Relaxed structures from a DFT study of interstitial H in amorphous In-Zn oxide (In:Zn = 1:2)

They can include metastable forms and reference structures, such as a clean host or a free molecule. Learned potentials proposed many of the starting structures, and made any amorphous part.

A periodic cell (HIn24O84Zn48, charge +1), relaxed in r2SCAN:
157
Lattice="12.4378 0 0 0 12.4378 0 0 0 12.4378" pbc="T T T"
O 12.307 1.947 0.043
In 12.423 12.198 0.138
In 11.511 8.354 0.232
O 2.102 0.289 0.333
In 2.088 2.467 0.331
O 10.273 12.068 0.405
O 6.739 0.674 0.585
O 4.497 10.777 0.91
Zn 8.417 1.541 1.022
O 7.668 10.031 1.006
Zn 10.292 5.464 1.145
Zn 6.33 11.419 1.376
Zn 5.857 3.123 1.532
O 8.485 4.709 1.464
O 3.763 3.088 1.568
O 9.882 7.452 1.558
O 1.651 6 1.671
Zn 2.916 11.708 1.727
Zn 11.678 2.499 1.798
Zn 7.081 6.026 1.798
Zn 1.797 8.035 1.78
O 4.492 7.482 1.946
In 3.695 5.386 1.971
O 12.336 8.478 2.137
Zn 4.043 9.346 2.182
O 9.995 1.673 2.297
O 12.276 11.965 2.316
O 11.201 4.348 2.392
O 5.673 4.903 2.427
Zn 10.252 12.139 2.389
O 1.143 2.591 2.516
In 8.553 8.982 2.544
O 2.207 9.982 2.484
O 7.39 2.446 2.565
Zn 0.336 10.207 3.007
O 7.241 7.462 3.109
In 9.134 3.526 3.151
Zn 11.054 7.444 3.215
O 6.114 12.083 3.232
Zn 1.028 0.705 3.302
In 0.707 4.84 3.28
O 3.057 0.382 3.378
O 9.172 10.886 3.425
In 3.234 2.573 3.635
Zn 5.431 7.734 3.746
O 2.801 4.695 3.837
Zn 6.474 1.485 3.934
O 4.749 9.568 4.04
Zn 4.522 11.655 4.167
Zn 6.058 4.627 4.338
O 9.579 8.089 4.288
O 12.135 6.409 4.371
O 5.193 2.844 4.463
O 8.07 4.878 4.505
Zn 7.359 11.346 4.457
O 2.433 7.677 4.749
O 11.921 9.756 4.733
Zn 8.204 6.826 4.829
O 9.923 2.718 5.005
O 0.491 0.709 5.126
O 5.24 6.344 5.078
Zn 0.592 8.131 5.081
O 0.317 3.973 5.269
Zn 3.273 6.001 5.28
In 9.853 9.911 5.307
Zn 9.264 0.996 5.385
Zn 11.794 2.238 5.385
O 7.393 0.697 5.483
In 3.308 9.417 5.563
O 7.691 9.919 5.616
O 2.861 2.135 5.77
Zn 12.282 11.453 5.821
Zn 2.493 0.202 6.012
O 1.691 10.703 6.008
O 10.262 11.954 6.015
Zn 8.461 3.912 6.125
O 4.228 11.474 6.053
In 11.794 5.559 6.348
Zn 4.665 2.998 6.374
O 6.318 4.21 6.79
O 3.416 4.774 6.84
O 7.795 7.052 6.79
In 1.676 3.522 6.855
Zn 5.997 6.16 6.867
O 0.069 7.49 6.862
H 7.801 11.48 6.901
O 10.003 4.841 7.15
O 12.063 2.286 7.369
O 9.794 9.5 7.434
Zn 7.074 1.13 7.486
O 2.894 8.615 7.499
In 7.476 9.081 7.466
O 8.403 2.629 7.589
O 5.074 1.508 7.751
O 7.855 11.749 7.838
O 12.201 11.51 7.94
O 0.721 5.117 8.024
Zn 11.34 8.46 8.006
In 1.685 10.323 8.125
In 10.023 11.675 8.142
In 4.641 11.856 8.112
Zn 8.917 6.148 8.193
Zn 1.424 7.068 8.219
O 2.524 12.316 8.164
In 10.348 2.995 8.314
O 5.597 9.953 8.356
In 0.608 0.903 8.608
Zn 3.805 5.468 8.642
O 5.379 6.781 8.623
O 1.914 2.592 8.789
In 6.691 3.622 8.769
O 10.343 7.101 9.088
Zn 3.78 2.274 9.157
In 4.14 8.423 9.183
O 0.378 9.047 9.224
O 10.256 1.095 9.354
O 4.722 3.985 9.463
O 7.686 8.54 9.501
O 7.799 5.175 9.64
O 6.932 1.755 9.67
Zn 0.865 4.021 9.719
O 2.672 6.723 9.664
Zn 9.593 8.775 9.783
O 11.316 3.885 9.991
O 2.85 9.98 10.044
O 10.122 10.676 9.982
Zn 6.727 6.875 10.093
Zn 6.579 10.148 10.12
Zn 12.033 10.717 10.114
Zn 8.568 0.968 10.331
Zn 11.109 5.869 10.408
O 4.611 11.979 10.351
O 0.74 12.371 10.463
Zn 2.72 0.084 10.832
O 7.539 11.677 10.757
O 5.281 8.737 11.011
Zn 1.458 8.983 11.009
O 3.734 1.974 11.166
In 5.767 1.111 11.291
Zn 10.916 2.49 11.306
Zn 4.471 4 11.415
O 1.7 4.106 11.452
O 12.411 6.889 11.475
Zn 4.142 10.292 11.531
O 9.043 2.415 11.746
O 9.681 8.79 11.743
In 8.039 4.349 11.756
O 9.722 5.675 11.752
In 1.961 6.157 11.802
In 8.984 10.789 11.932
O 6.211 3.33 12.039
O 0.061 10.101 11.977
O 6.914 6.53 12.146
O 4.012 5.647 12.271
Zn 8.644 7.31 12.271
Zn 4.948 7.4 12.428
O 2.51 8.149 12.379

A periodic cell (HIn24O84Zn48, charge +1), relaxed in HSE06:
157
Lattice="12.4378 0 0 0 12.4378 0 0 0 12.4378" pbc="T T T"
O 12.294 1.937 0.041
In 12.434 12.195 0.138
In 11.514 8.36 0.22
O 2.098 0.308 0.333
In 2.067 2.475 0.346
O 10.303 12.037 0.395
O 6.718 0.683 0.568
O 4.503 10.776 0.909
Zn 8.385 1.572 1.015
O 7.701 10.053 1.022
Zn 10.27 5.476 1.168
Zn 6.335 11.428 1.375
Zn 5.842 3.146 1.533
O 8.472 4.708 1.472
O 3.738 3.091 1.573
O 9.883 7.464 1.56
O 1.638 5.985 1.676
Zn 2.923 11.714 1.715
Zn 11.659 2.504 1.785
Zn 7.058 6.032 1.782
Zn 1.79 8.027 1.764
O 4.46 7.484 1.949
In 3.674 5.382 1.967
O 12.331 8.479 2.117
Zn 4.042 9.358 2.194
O 9.972 1.67 2.285
O 12.287 11.965 2.311
O 11.191 4.345 2.399
O 5.648 4.919 2.424
Zn 10.259 12.136 2.372
O 1.127 2.594 2.518
In 8.556 8.983 2.546
O 2.204 9.98 2.459
O 7.376 2.461 2.566
Zn 0.339 10.201 2.998
O 7.237 7.473 3.099
In 9.129 3.516 3.15
Zn 11.061 7.473 3.229
O 6.116 12.075 3.242
Zn 1.03 0.709 3.303
In 0.694 4.837 3.284
O 3.059 0.39 3.372
O 9.182 10.88 3.432
In 3.227 2.579 3.636
Zn 5.42 7.725 3.735
O 2.785 4.692 3.829
Zn 6.468 1.484 3.928
O 4.732 9.559 4.056
Zn 4.522 11.648 4.17
Zn 6.061 4.623 4.323
O 9.566 8.102 4.284
O 12.124 6.398 4.376
O 5.183 2.844 4.454
O 8.074 4.865 4.504
Zn 7.391 11.366 4.457
O 11.917 9.742 4.727
Zn 8.2 6.819 4.812
O 2.436 7.68 4.781
O 9.934 2.708 4.996
O 0.498 0.699 5.13
O 5.25 6.337 5.076
Zn 0.592 8.119 5.102
O 0.332 3.975 5.284
Zn 3.284 5.993 5.269
In 9.855 9.911 5.312
Zn 9.281 0.988 5.395
Zn 11.813 2.243 5.403
O 7.41 0.715 5.47
In 3.304 9.416 5.575
O 7.705 9.954 5.65
O 2.857 2.144 5.763
Zn 12.284 11.443 5.825
Zn 2.486 0.2 6.005
O 1.683 10.678 6.02
O 10.271 11.943 6.027
Zn 8.485 3.906 6.126
O 4.208 11.472 6.054
Zn 4.671 2.993 6.368
In 11.808 5.545 6.356
O 6.325 4.196 6.806
O 3.421 4.774 6.842
O 7.798 7.048 6.783
In 1.695 3.529 6.858
Zn 6.006 6.145 6.865
O 0.065 7.466 6.873
H 7.819 11.466 6.925
O 10.022 4.837 7.154
O 12.058 2.271 7.386
O 9.803 9.495 7.431
Zn 7.082 1.139 7.468
O 2.911 8.633 7.509
In 7.486 9.063 7.456
O 8.412 2.638 7.607
O 5.079 1.489 7.746
O 7.885 11.782 7.843
O 0.732 5.102 8.02
Zn 11.347 8.452 8.01
O 12.206 11.513 7.95
In 1.692 10.32 8.127
In 10.035 11.671 8.149
In 4.629 11.854 8.107
Zn 8.927 6.143 8.193
Zn 1.425 7.062 8.229
O 2.522 12.305 8.159
In 10.354 2.986 8.319
O 5.606 9.971 8.343
In 0.623 0.894 8.6
Zn 3.819 5.475 8.643
O 5.377 6.796 8.614
O 1.92 2.58 8.774
In 6.699 3.626 8.778
O 10.342 7.104 9.097
Zn 3.792 2.282 9.152
In 4.145 8.431 9.181
O 0.391 9.053 9.217
O 10.244 1.098 9.365
O 4.732 3.988 9.462
O 7.685 8.54 9.48
O 7.792 5.177 9.646
O 6.913 1.771 9.683
Zn 0.858 3.993 9.716
O 2.677 6.725 9.664
Zn 9.584 8.778 9.784
O 11.309 3.874 9.987
O 2.863 9.986 10.04
O 10.133 10.669 9.975
Zn 6.718 6.881 10.096
Zn 6.598 10.157 10.088
Zn 12.042 10.719 10.112
Zn 8.546 0.966 10.327
O 4.61 11.997 10.347
Zn 11.092 5.862 10.421
O 0.74 12.386 10.46
Zn 2.716 0.109 10.834
O 7.562 11.661 10.767
O 5.279 8.734 10.996
Zn 1.48 8.992 11.008
O 3.734 1.982 11.163
In 5.75 1.133 11.29
Zn 10.903 2.447 11.278
Zn 4.471 4.003 11.412
O 1.686 4.097 11.459
O 12.4 6.875 11.494
Zn 4.18 10.312 11.512
O 9.03 2.424 11.743
O 9.687 8.793 11.744
In 8.039 4.353 11.763
O 9.708 5.665 11.764
In 1.942 6.141 11.804
In 9.001 10.784 11.933
O 6.213 3.351 12.047
O 0.074 10.098 11.971
O 6.91 6.549 12.15
O 3.989 5.638 12.278
Zn 8.653 7.307 12.275
Zn 4.898 7.406 12.422
O 2.506 8.116 12.368

A periodic cell (HIn24O84Zn48, charge +1), relaxed in r2SCAN:
157
Lattice="12.4378 0 0 0 12.4378 0 0 0 12.4378" pbc="T T T"
Zn 4.354 7.61 0.065
O 2.052 0.216 0.233
O 12.375 2.025 0.172
In 2.193 2.357 0.162
In 11.558 8.286 0.228
In 12.394 12.238 0.167
O 10.271 12.124 0.391
O 6.551 0.838 0.772
O 4.555 10.745 0.859
O 7.671 9.981 1.022
Zn 8.398 1.56 1.098
Zn 10.322 5.431 1.154
Zn 6.379 11.423 1.345
O 8.481 4.736 1.415
O 3.724 3.026 1.499
Zn 5.844 3.043 1.461
O 9.919 7.434 1.531
O 1.611 5.898 1.644
Zn 2.907 11.682 1.612
Zn 7.055 5.996 1.738
Zn 1.866 7.957 1.846
Zn 11.714 2.425 1.974
In 3.654 5.301 1.961
O 4.202 7.515 2.047
O 12.388 8.424 2.137
O 5.644 4.862 2.348
Zn 4.081 9.469 2.317
O 9.994 1.609 2.407
O 11.184 4.325 2.431
O 2.208 9.981 2.394
O 12.288 11.945 2.35
Zn 10.277 12.089 2.397
O 7.409 2.514 2.569
In 8.546 8.898 2.564
O 1.119 2.58 2.724
O 7.156 7.432 3.05
Zn 0.37 10.165 3.006
In 9.135 3.592 3.135
Zn 11.124 7.408 3.233
O 6.082 11.993 3.196
O 3.024 0.367 3.276
In 0.718 4.79 3.315
Zn 1.02 0.651 3.406
O 9.244 10.783 3.364
In 3.201 2.538 3.615
Zn 6.433 1.415 3.781
Zn 5.364 7.726 3.771
O 2.832 4.687 3.862
Zn 4.438 11.678 4.098
O 4.759 9.582 4.154
Zn 6.044 4.598 4.284
O 9.609 7.981 4.267
O 5.187 2.784 4.398
O 12.252 6.425 4.398
Zn 7.333 11.211 4.402
O 8.036 4.902 4.48
O 11.997 9.743 4.769
Zn 8.137 6.842 4.862
O 9.911 2.756 4.96
O 2.564 7.76 4.995
Zn 9.417 0.942 5.076
O 5.267 6.311 5.079
O 7.544 0.592 5.17
O 0.473 0.73 5.234
Zn 0.698 8.141 5.191
O 0.313 3.979 5.3
Zn 3.301 5.998 5.311
In 9.883 9.835 5.27
O 7.702 9.671 5.368
Zn 11.757 2.273 5.458
O 2.887 2.142 5.797
In 3.517 9.473 5.882
Zn 12.303 11.431 5.861
O 10.226 11.903 5.943
O 4.269 11.708 5.987
Zn 2.481 0.254 6.135
Zn 8.44 3.842 6.055
O 1.793 10.776 6.137
Zn 4.68 2.98 6.328
In 11.754 5.554 6.353
O 6.305 4.214 6.719
O 7.731 7.102 6.83
In 1.671 3.526 6.851
O 3.43 4.749 6.869
Zn 5.983 6.151 6.908
O 12.412 7.493 6.909
Zn 7.145 0.866 7
O 9.923 4.854 7.078
In 7.308 9.205 7.313
O 8.302 2.428 7.423
O 11.831 2.465 7.409
O 9.755 9.517 7.406
O 2.634 8.629 7.697
O 5.19 9.668 7.694
O 5.315 1.546 7.763
O 12.137 11.564 7.918
O 0.719 5.139 8.007
O 7.601 11.646 8.007
In 9.834 11.66 8.036
In 4.775 11.82 8.013
Zn 11.304 8.496 8.064
Zn 8.802 6.088 8.165
Zn 1.39 7.061 8.237
In 1.613 10.463 8.24
In 10.07 3.113 8.418
O 2.721 12.333 8.398
In 6.65 3.384 8.603
In 0.126 1.04 8.709
O 1.781 2.489 8.726
Zn 3.828 5.404 8.676
O 5.407 6.723 8.719
Zn 3.648 2.137 9.128
O 10.188 7.124 9.066
In 4.076 8.384 9.145
H 7.174 0.959 9.246
O 10.269 1.077 9.231
O 0.32 9.139 9.319
O 4.712 3.827 9.446
O 8.206 4.563 9.434
O 7.484 8.935 9.444
Zn 0.853 4.008 9.638
O 2.662 6.64 9.682
Zn 9.417 8.801 9.69
Zn 7.076 10.848 9.787
O 7.172 1.709 9.864
O 9.955 10.705 9.94
O 11.329 3.907 9.988
O 5.306 11.688 10.11
O 2.827 10.269 10.245
Zn 11.85 10.72 10.154
Zn 11.071 5.909 10.309
Zn 6.527 7.365 10.299
O 0.493 12.398 10.457
Zn 2.524 12.297 10.607
Zn 9.024 0.95 10.701
O 3.718 1.484 10.99
O 5.073 8.556 11.006
Zn 1.465 9.153 11.097
O 7.794 11.973 11.164
In 5.782 1.047 11.344
O 1.774 4.002 11.335
Zn 4.736 4.313 11.305
O 12.376 6.822 11.431
Zn 4.47 10.396 11.405
Zn 11.057 2.89 11.577
In 8.075 4.347 11.635
O 9.833 5.567 11.747
O 9.727 8.702 11.653
In 1.866 6.056 11.762
O 9.194 2.486 11.926
O 6.223 3.3 11.95
O 7.063 6.389 11.917
O 12.399 10.12 12.018
In 9.089 10.655 12.052
Zn 8.749 7.196 12.245
O 3.956 5.679 12.289
O 2.374 8.059 12.361

A periodic cell (HIn24O84Zn48, charge +1), relaxed in HSE06:
157
Lattice="12.4378 0 0 0 12.4378 0 0 0 12.4378" pbc="T T T"
Zn 4.333 7.586 0.048
In 2.184 2.36 0.148
O 2.046 0.234 0.238
O 12.373 2.027 0.171
In 11.561 8.296 0.22
In 12.401 12.238 0.168
O 10.299 12.093 0.391
O 6.549 0.828 0.757
O 4.558 10.742 0.859
O 7.701 10.003 1.033
Zn 8.383 1.584 1.08
Zn 10.297 5.445 1.182
O 8.47 4.733 1.428
Zn 6.375 11.422 1.36
O 3.69 3.029 1.497
Zn 5.835 3.065 1.466
O 9.922 7.447 1.532
O 1.6 5.886 1.649
Zn 2.914 11.688 1.605
Zn 7.034 6.006 1.717
Zn 1.854 7.947 1.833
Zn 11.706 2.436 1.966
In 3.632 5.295 1.954
O 4.193 7.508 2.038
O 12.382 8.423 2.122
O 5.621 4.876 2.339
Zn 4.065 9.457 2.308
O 12.294 11.947 2.346
O 9.978 1.612 2.386
O 11.175 4.325 2.442
O 2.204 9.983 2.38
Zn 10.282 12.089 2.385
O 7.399 2.519 2.567
In 8.55 8.905 2.562
O 1.093 2.584 2.768
O 7.159 7.445 3.039
Zn 0.365 10.161 2.994
In 9.131 3.577 3.137
Zn 11.126 7.431 3.244
O 6.09 11.991 3.216
O 3.034 0.374 3.273
In 0.707 4.788 3.323
Zn 1.03 0.646 3.404
O 9.242 10.787 3.376
In 3.187 2.543 3.615
Zn 6.438 1.419 3.785
O 2.819 4.684 3.85
Zn 5.361 7.722 3.757
Zn 4.444 11.673 4.108
O 4.73 9.57 4.151
Zn 6.046 4.595 4.265
O 9.597 7.999 4.258
O 5.173 2.785 4.382
O 12.23 6.411 4.405
Zn 7.368 11.237 4.417
O 8.042 4.887 4.48
Zn 8.136 6.838 4.845
O 11.981 9.729 4.757
O 9.931 2.745 4.956
O 2.549 7.751 5.008
Zn 9.418 0.941 5.106
O 5.273 6.306 5.069
O 7.545 0.621 5.19
O 0.487 0.71 5.234
Zn 0.681 8.129 5.2
O 0.335 3.99 5.319
Zn 3.31 5.989 5.297
In 9.876 9.835 5.276
Zn 11.794 2.278 5.446
O 7.708 9.696 5.401
O 2.886 2.144 5.793
In 3.476 9.473 5.854
Zn 12.294 11.417 5.862
O 4.232 11.67 5.996
O 10.23 11.895 5.954
Zn 2.464 0.246 6.128
Zn 8.463 3.849 6.061
O 1.767 10.747 6.14
Zn 4.689 2.969 6.319
In 11.775 5.545 6.367
O 6.307 4.196 6.728
O 7.737 7.096 6.823
In 1.694 3.527 6.855
O 3.434 4.752 6.868
Zn 5.997 6.136 6.895
O 12.422 7.473 6.922
Zn 7.161 0.888 7.027
O 9.951 4.847 7.099
In 7.312 9.186 7.32
O 11.87 2.436 7.402
O 9.774 9.513 7.404
O 8.319 2.463 7.461
O 2.669 8.645 7.696
O 5.229 9.694 7.738
O 5.308 1.517 7.757
O 12.147 11.556 7.927
O 0.736 5.126 8.005
In 9.848 11.644 8.041
O 7.645 11.677 8.016
In 4.751 11.813 8.013
Zn 11.314 8.486 8.066
Zn 8.814 6.087 8.176
Zn 1.407 7.062 8.24
In 1.62 10.452 8.236
In 10.128 3.081 8.381
O 2.703 12.315 8.386
In 6.66 3.415 8.617
In 0.156 1.015 8.697
O 1.791 2.478 8.719
Zn 3.839 5.409 8.672
O 5.41 6.73 8.704
Zn 3.663 2.142 9.132
O 10.194 7.132 9.078
In 4.103 8.385 9.127
H 7.101 0.972 9.247
O 10.283 1.073 9.214
O 0.339 9.141 9.313
O 4.717 3.83 9.445
O 7.49 8.933 9.44
O 8.116 4.65 9.472
Zn 0.845 3.986 9.629
O 2.672 6.646 9.679
Zn 9.416 8.807 9.699
Zn 7.079 10.865 9.757
O 7.129 1.718 9.861
O 9.972 10.701 9.936
O 11.315 3.898 9.972
O 5.308 11.702 10.108
Zn 11.864 10.719 10.154
Zn 11.057 5.905 10.325
Zn 6.527 7.36 10.302
O 2.833 10.289 10.256
O 0.491 12.41 10.46
Zn 2.517 12.298 10.608
Zn 8.995 0.968 10.65
O 3.721 1.486 10.992
O 5.061 8.543 10.995
Zn 1.483 9.163 11.096
O 7.808 11.971 11.146
O 1.754 4 11.336
Zn 4.734 4.299 11.309
In 5.772 1.043 11.35
Zn 4.487 10.388 11.398
O 12.367 6.812 11.45
Zn 11.046 2.87 11.561
In 8.069 4.363 11.646
O 9.734 8.72 11.664
O 9.826 5.556 11.762
In 1.852 6.047 11.76
O 9.177 2.49 11.897
O 7.068 6.415 11.947
O 6.227 3.312 11.964
O 12.415 10.117 12.016
In 9.092 10.668 12.042
Zn 8.77 7.201 12.246
O 3.932 5.659 12.287
O 2.362 8.038 12.353

A periodic cell (HIn24O84Zn48, charge +1), relaxed in r2SCAN:
157
Lattice="12.4378 0 0 0 12.4378 0 0 0 12.4378" pbc="T T T"
Zn 8.755 7.268 0.01
In 8.899 10.74 0.037
O 2.154 0.203 0.106
In 2.193 2.344 0.166
In 11.569 8.254 0.242
O 6.545 0.895 0.677
O 4.575 10.727 0.819
Zn 8.372 1.614 1.023
Zn 10.373 5.325 1.058
O 7.46 10.151 1.335
Zn 5.873 2.993 1.415
O 8.49 4.7 1.424
O 3.786 2.991 1.461
O 10.117 7.225 1.467
Zn 2.886 11.594 1.484
Zn 6.192 11.651 1.529
O 1.629 5.869 1.571
Zn 11.737 2.431 1.725
Zn 7.07 6.042 1.754
Zn 1.898 7.924 1.771
In 3.674 5.243 1.909
O 4.261 7.434 1.985
O 0.017 8.401 2.134
O 12.375 11.865 2.064
O 10.026 1.587 2.161
Zn 4.136 9.373 2.184
O 5.676 4.839 2.322
O 1.186 2.545 2.425
O 11.207 4.23 2.369
O 2.277 9.949 2.369
O 7.395 2.441 2.615
Zn 0.387 10.151 2.901
Zn 10.662 12.381 3.009
O 2.987 0.346 3.144
In 9.128 3.547 3.102
O 7.153 7.463 3.112
In 8.1 9.331 3.123
Zn 1.062 0.65 3.156
In 0.687 4.817 3.213
Zn 11.023 7.495 3.183
O 9.671 10.772 3.21
O 5.996 12.096 3.391
In 3.195 2.515 3.556
Zn 5.297 7.601 3.724
O 2.778 4.641 3.793
Zn 6.419 1.483 3.952
Zn 4.222 11.556 3.96
O 4.778 9.527 4.056
Zn 6.05 4.589 4.239
O 12.198 6.443 4.311
O 9.574 8.109 4.286
O 12.109 0.559 4.472
O 5.105 2.843 4.452
O 8.037 4.895 4.451
O 12.149 9.792 4.747
Zn 8.227 6.804 4.793
O 9.763 2.718 4.943
O 2.592 7.671 4.952
O 5.221 6.24 5.071
Zn 0.727 8.104 5.097
Zn 11.653 2.265 5.217
O 0.253 3.935 5.164
O 7.676 9.888 5.221
In 10.031 9.993 5.192
Zn 6.595 11.445 5.202
Zn 3.273 5.881 5.286
Zn 9.085 1.023 5.418
O 7.226 0.819 5.63
O 2.643 1.963 5.618
Zn 0.116 11.523 5.688
In 3.624 9.347 5.831
O 4.653 11.597 5.906
O 2.038 10.893 5.983
O 10.075 11.99 5.996
Zn 8.385 3.927 6.096
Zn 2.918 0.215 6.271
In 11.786 5.569 6.255
Zn 4.728 2.989 6.376
O 7.771 7.107 6.741
In 1.588 3.397 6.768
O 6.368 4.214 6.78
O 3.399 4.562 6.793
O 12.428 7.487 6.845
Zn 6.017 6.168 6.856
O 9.974 4.912 7.094
O 11.989 2.28 7.175
In 7.473 9.184 7.249
O 9.759 9.491 7.254
Zn 7.148 1.048 7.613
O 8.434 2.628 7.571
O 2.688 8.617 7.614
O 5.285 9.537 7.583
O 5.086 1.488 7.698
O 12.28 11.539 7.663
O 0.721 5.061 7.913
Zn 11.258 8.473 7.981
O 7.56 11.484 7.983
In 9.88 11.592 8.004
In 4.979 11.672 8.031
In 1.68 10.428 8.129
In 10.348 3.072 8.216
Zn 8.844 6.191 8.164
Zn 1.341 7.098 8.228
O 2.895 12.192 8.311
Zn 3.761 5.363 8.576
O 5.33 6.656 8.609
In 0.199 0.928 8.651
O 1.783 2.395 8.692
In 6.677 3.611 8.76
Zn 3.696 2.073 9.036
O 10.229 7.194 9.111
In 4.132 8.341 9.093
O 10.38 1.061 9.177
O 0.411 9.041 9.174
O 4.643 3.829 9.392
O 7.565 8.812 9.399
O 7.082 1.719 9.618
Zn 0.924 3.973 9.593
O 7.731 5.234 9.588
O 2.625 6.613 9.61
Zn 7.202 10.723 9.823
O 10.092 10.658 9.831
O 11.364 3.89 9.898
Zn 9.443 8.796 9.9
Zn 11.95 10.507 10.11
O 5.399 11.559 10.12
Zn 6.639 7.091 10.17
O 2.942 10.168 10.177
Zn 11.085 5.89 10.301
O 0.64 12.179 10.295
Zn 8.795 1.101 10.386
Zn 2.696 12.224 10.525
O 3.8 1.453 10.905
O 5.193 8.433 10.92
Zn 1.585 9.07 11.043
O 7.899 11.938 11.131
In 5.874 1.023 11.176
H 10.367 11.946 11.177
O 1.864 3.973 11.277
Zn 4.587 4.139 11.272
Zn 10.97 2.739 11.403
O 12.408 6.825 11.387
Zn 4.585 10.252 11.388
In 7.999 4.458 11.695
O 9.779 5.599 11.679
In 1.9 6.041 11.712
O 9.099 2.518 11.774
O 6.215 3.332 11.903
O 9.638 8.887 11.866
O 0.078 10.002 11.952
O 7.039 6.509 12.138
O 10.427 12.145 12.139
O 3.965 5.598 12.249
O 2.506 8.012 12.324
O 12.389 1.949 12.378
Zn 4.532 7.462 12.424
In 0.104 12.162 12.434

A periodic cell (HIn24O84Zn48, charge +1), relaxed in HSE06:
157
Lattice="12.4378 0 0 0 12.4378 0 0 0 12.4378" pbc="T T T"
In 0.1 12.173 0.001
O 2.132 0.262 0.123
In 11.589 8.257 0.235
In 2.108 2.385 0.255
O 6.557 0.875 0.646
O 4.584 10.732 0.811
Zn 8.36 1.621 1.015
Zn 10.364 5.324 1.09
O 7.508 10.172 1.346
Zn 5.86 3.021 1.413
O 8.485 4.703 1.442
O 3.763 3.006 1.474
O 10.149 7.227 1.455
Zn 2.907 11.627 1.464
Zn 6.206 11.647 1.529
O 1.617 5.852 1.574
Zn 11.7 2.432 1.749
Zn 7.058 6.053 1.746
Zn 1.901 7.917 1.761
In 3.654 5.243 1.905
O 4.225 7.443 1.982
O 0.027 8.404 2.123
O 12.377 11.872 2.061
O 9.996 1.583 2.18
Zn 4.125 9.385 2.182
O 5.652 4.865 2.317
O 2.28 9.976 2.339
O 1.177 2.547 2.416
O 11.198 4.226 2.402
O 7.371 2.45 2.605
Zn 0.401 10.152 2.893
Zn 10.669 12.374 3.007
O 2.994 0.364 3.141
In 9.105 3.536 3.111
O 7.147 7.485 3.104
In 8.109 9.342 3.132
Zn 1.067 0.65 3.16
In 0.676 4.825 3.225
Zn 11.034 7.508 3.183
O 9.659 10.784 3.255
O 5.991 12.091 3.391
In 3.193 2.526 3.569
Zn 5.288 7.606 3.715
O 2.764 4.642 3.786
Zn 6.415 1.479 3.95
Zn 4.219 11.566 3.966
O 4.748 9.525 4.061
Zn 6.047 4.592 4.223
O 12.191 6.438 4.323
O 9.571 8.117 4.272
O 12.113 0.566 4.471
O 5.099 2.845 4.453
O 8.032 4.89 4.454
O 12.147 9.788 4.743
Zn 8.221 6.809 4.78
O 9.753 2.707 4.942
O 2.589 7.672 4.99
O 5.224 6.24 5.065
Zn 0.719 8.095 5.114
Zn 11.651 2.272 5.222
O 0.262 3.939 5.173
O 7.67 9.882 5.226
In 10.034 9.986 5.198
Zn 6.592 11.446 5.205
Zn 3.282 5.873 5.28
Zn 9.096 1.001 5.426
O 7.238 0.818 5.618
O 2.612 1.956 5.601
Zn 0.105 11.521 5.692
In 3.606 9.356 5.828
O 4.65 11.587 5.912
O 2.037 10.892 5.983
O 10.1 11.978 6.01
Zn 8.395 3.92 6.101
Zn 2.926 0.22 6.28
In 11.804 5.557 6.269
Zn 4.751 3.001 6.381
O 7.778 7.109 6.736
In 1.597 3.391 6.767
O 6.382 4.208 6.806
O 3.403 4.549 6.793
Zn 6.032 6.16 6.848
O 12.432 7.468 6.86
O 9.994 4.906 7.093
O 11.987 2.28 7.181
In 7.481 9.177 7.241
O 9.765 9.484 7.245
Zn 7.14 1.055 7.604
O 8.44 2.633 7.591
O 2.709 8.645 7.631
O 5.304 9.544 7.591
O 5.083 1.465 7.68
O 12.301 11.545 7.673
O 0.74 5.045 7.906
Zn 11.269 8.473 7.986
O 7.594 11.496 7.963
In 9.878 11.582 8.004
In 4.961 11.66 8.033
In 1.689 10.437 8.128
In 10.352 3.064 8.208
Zn 8.856 6.188 8.158
Zn 1.355 7.104 8.232
O 2.898 12.182 8.301
In 0.188 0.928 8.646
Zn 3.774 5.355 8.577
O 5.333 6.657 8.597
O 1.783 2.378 8.679
In 6.686 3.619 8.78
Zn 3.708 2.066 9.034
O 10.236 7.191 9.111
In 4.154 8.336 9.077
O 10.38 1.055 9.168
O 0.423 9.062 9.168
O 4.653 3.824 9.397
O 7.57 8.806 9.384
O 7.068 1.728 9.62
Zn 0.923 3.944 9.588
O 7.736 5.232 9.595
O 2.632 6.608 9.606
O 10.107 10.644 9.811
Zn 7.217 10.729 9.782
O 11.363 3.882 9.881
Zn 9.443 8.794 9.891
Zn 11.962 10.527 10.11
O 5.424 11.542 10.098
Zn 6.641 7.088 10.171
O 2.941 10.204 10.199
Zn 11.077 5.885 10.31
O 0.627 12.212 10.306
Zn 8.786 1.108 10.373
Zn 2.678 12.251 10.538
O 3.839 1.421 10.878
O 5.175 8.419 10.911
Zn 1.594 9.089 11.039
O 7.923 11.922 11.106
In 5.879 0.999 11.163
H 10.368 11.96 11.182
O 1.835 3.959 11.301
Zn 4.569 4.101 11.285
Zn 10.954 2.751 11.392
O 12.405 6.816 11.394
Zn 4.595 10.252 11.373
In 7.997 4.461 11.71
O 9.791 5.556 11.694
In 1.887 6.028 11.706
O 9.087 2.52 11.767
O 6.221 3.349 11.916
O 9.656 8.88 11.857
O 0.083 10.009 11.952
O 7.068 6.511 12.137
O 10.432 12.116 12.146
O 3.941 5.579 12.248
O 2.482 7.991 12.308
O 12.345 1.958 12.403
Zn 8.795 7.248 12.435
Zn 4.484 7.449 12.406
In 8.9 10.721 12.436
